Relaxed structures: Ta3RuSe8

One point defect at a time was put into Ta3RuSe8: Ru-on-Se antisite (site 1 of 4); Ta vacancy (site 1 of 2); Ta interstitial. The perfect cell has 24 atoms. Its lattice was held, and the atoms relaxed.

Ta3RuSe8 (Cm), relaxed in r2SCAN+rVV10:
{"group": "Cm", "cell": {"a": 6.801, "b": 25.498, "c": 3.459, "beta": 120.57}, "sites": [["Ru", "2a", 0.4735, 0.5, 0.9734], ["Se", "4b", 0.1367, 0.0609, 0.6366], ["Se", "4b", 0.1505, 0.435, 0.6504], ["Se", "4b", 0.3007, 0.184, 0.3008], ["Se", "4b", 0.3026, 0.3149, 0.3027], ["Ta", "2a", 0.485, 0, 0.985], ["Ta", "4b", 0.4668, 0.2496, 0.9669]]}

Ta3RuSe8 (started in Cm), relaxed in rVV10 (doubtful: it relaxed to a cell whose proportions differ from the given one's by over 8%):
{"group": "Imm2", "cell": {"a": 3.512, "b": 25.484, "c": 5.944}, "sites": [["Ru", "2b", 0, 0.5, 0.9737], ["Se", "4d", 0, 0.0622, 0.6376], ["Se", "4d", 0, 0.1841, 0.3027], ["Se", "4d", 0, 0.3173, 0.3003], ["Se", "4d", 0, 0.4338, 0.65], ["Ta", "2a", 0, 0, 0.9853], ["Ta", "4d", 0, 0.2495, 0.9664]]}

A neutral Ru-on-Se antisite (site 1 of 4) in Ta3RuSe8 (Cm), 24-atom cell, relaxed in r2SCAN+rVV10:
24
Lattice="-3.4587 0 -5.8561 -3.4587 0 5.8561 1.7293 12.7488 2.9281" pbc="T T T"
Ru -3.453 0.142 -5.621
Se -3.462 1.77 -3.714
Ta -1.821 6.249 -2.839
Se -3.455 7.982 -1.859
Se -3.456 4.551 -1.836
Se -1.729 11.261 -0.794
Se -5.148 1.653 -0.653
Se -1.779 1.648 -0.634
Ta -3.456 6.291 0.066
Ru -3.472 0.023 0.243
Ta 0.003 6.206 0.153
Se -5.143 4.586 1.076
Se -1.768 4.588 1.077
Se -5.193 7.925 1.063
Se -1.719 7.928 1.063
Se -3.488 11.301 2.186
Se 0.021 11.318 2.192
Ru -3.458 1.877 2.28
Ta -1.633 6.25 3.019
Ta -5.075 0.207 3.058
Ta -1.843 0.194 3.058
Se -3.456 4.566 3.936
Se -3.456 7.825 3.997
Se -1.736 11.147 5.024

A neutral Ru-on-Se antisite (site 1 of 4) in Ta3RuSe8 (Cm), 24-atom cell, relaxed in rVV10 (doubtful: it relaxed to a cell whose proportions differ from the given one's by over 8%):
24
Lattice="-3.5122 0 -5.944 -3.5122 0 5.944 1.7561 12.7421 2.972" pbc="T T T"
Ru -3.508 0.103 -5.704
Se -3.517 1.763 -3.765
Ta -1.841 6.281 -2.895
Se -3.509 4.562 -1.864
Se -3.508 8.031 -1.888
Se -1.756 11.187 -0.798
Se -5.232 1.65 -0.669
Se -1.802 1.648 -0.653
Ta -3.509 6.329 0.082
Ta 0.003 6.239 0.158
Se -5.225 4.583 1.085
Se -1.793 4.586 1.086
Se -5.275 7.995 1.078
Se -1.743 8.001 1.077
Se -3.538 11.225 2.218
Se 0.018 11.243 2.221
Ru -3.512 1.879 2.324
Ta -5.155 0.169 3.106
Ta -1.871 0.155 3.107
Ta -1.665 6.283 3.051
Ru -1.767 12.732 3.229
Se -3.509 4.568 3.99
Se -3.51 7.88 4.056
Se -1.765 11.072 5.112

A neutral Ta vacancy (site 1 of 2) in Ta3RuSe8 (Cm), 24-atom cell, relaxed in r2SCAN+rVV10:
23
Lattice="-3.4587 0 -5.8561 -3.4587 0 5.8561 1.7293 12.7488 2.9281" pbc="T T T"
Ru -3.301 0 -5.545
Se -3.51 1.673 -3.752
Ta -5.194 0 -2.849
Ta -1.778 6.37 -2.718
Se -3.458 4.66 -1.764
Se -3.467 8.073 -1.787
Se -1.735 1.149 -0.985
Se -5.194 1.594 -0.792
Se -1.781 11.076 -0.824
Ta -3.399 6.4 0.146
Ta -0.049 6.378 0.21
Ru -3.627 0 0.311
Se -1.738 4.675 1.141
Se -5.169 4.758 1.135
Se -5.178 8.035 1.148
Se -1.729 8.089 1.164
Se -0.005 11.6 1.943
Se -3.419 1.673 2.105
Se -3.465 11.155 2.136
Ta -1.669 6.349 3.074
Se -3.449 4.714 4.076
Se -3.44 7.99 4.063
Se -1.689 11.076 5.033

A neutral Ta vacancy (site 1 of 2) in Ta3RuSe8 (Cm), 24-atom cell, relaxed in rVV10 (doubtful: it relaxed to a cell whose proportions differ from the given one's by over 8%):
23
Lattice="-3.5122 0 -5.944 -3.5122 0 5.944 1.7561 12.7421 2.972" pbc="T T T"
Ru -3.353 0 -5.641
Se -3.546 1.692 -3.801
Ta -5.274 0 -2.899
Ta -1.796 6.367 -2.757
Se -3.509 4.631 -1.784
Se -3.519 8.097 -1.808
Se -1.761 1.176 -1.032
Se -5.275 1.626 -0.814
Se -1.789 11.05 -0.829
Ta -3.463 6.399 0.163
Ta -0.039 6.375 0.215
Ru -3.683 0 0.303
Se -1.763 4.646 1.164
Se -5.252 4.723 1.16
Se -5.263 8.07 1.174
Se -1.752 8.111 1.188
Se -0.005 11.566 1.94
Se -3.488 1.692 2.143
Se -3.518 11.116 2.158
Ta -1.707 6.344 3.135
Se -3.506 4.672 4.146
Se -3.496 8.019 4.132
Se -1.732 11.05 5.115

A neutral Ta interstitial in Ta3RuSe8 (Cm), 24-atom cell, relaxed in r2SCAN+rVV10:
25
Lattice="-3.4587 0 -5.8561 -3.4587 0 5.8561 1.7293 12.7488 2.9281" pbc="T T T"
Se -3.413 1.534 -3.826
Se -3.36 4.729 -1.836
Se -3.393 8.061 -1.822
Se -1.715 1.646 -0.785
Se -5.077 1.813 -0.738
Se -1.829 11.044 -0.748
Ta -3.483 6.41 0.148
Ta -3.492 12.695 0.235
Ta -0.054 12.647 0.365
Se -5.129 4.696 1.091
Se -1.659 4.752 1.058
Se -1.688 8.045 1.084
Se -5.125 8.146 1.094
Se -3.527 1.593 2.113
Se -0.186 10.914 2.165
Se -3.595 11.319 2.335
Ta -5.146 6.422 2.979
Ru -1.596 12.74 2.994
Ta -1.688 3.09 3.068
Ta -1.644 6.424 3.061
Ru 1.284 12.558 3.071
Se -3.416 4.758 4.018
Se -3.41 8.047 4.023
Se -1.779 11.122 5.047
Ta -3.323 6.425 6.025

A neutral Ta interstitial in Ta3RuSe8 (Cm), 24-atom cell, relaxed in rVV10 (doubtful: it relaxed to a cell whose proportions differ from the given one's by over 8%):
25
Lattice="-3.5122 0 -5.944 -3.5122 0 5.944 1.7561 12.7421 2.972" pbc="T T T"
Se -3.453 1.537 -3.887
Se -3.419 4.727 -1.849
Se -3.459 8.099 -1.834
Se -1.743 1.684 -0.812
Se -1.834 11.005 -0.779
Se -5.182 1.799 -0.733
Ta -3.553 6.43 0.169
Ta -3.539 12.658 0.232
Ta -0.04 12.619 0.386
Se -5.224 4.683 1.119
Se -1.696 4.753 1.075
Se -1.728 8.094 1.113
Se -5.215 8.202 1.122
Se -3.587 1.591 2.127
Se -0.149 10.837 2.182
Se -3.624 11.246 2.348
Ta -5.232 6.445 3.032
Ru -1.581 12.692 3.005
Ta -1.725 3.073 3.115
Ta -1.691 6.444 3.121
Ru 1.329 12.55 3.074
Se -3.492 4.75 4.096
Se -3.475 8.098 4.095
Se -1.796 11.066 5.117
Ta -3.383 6.453 6.124
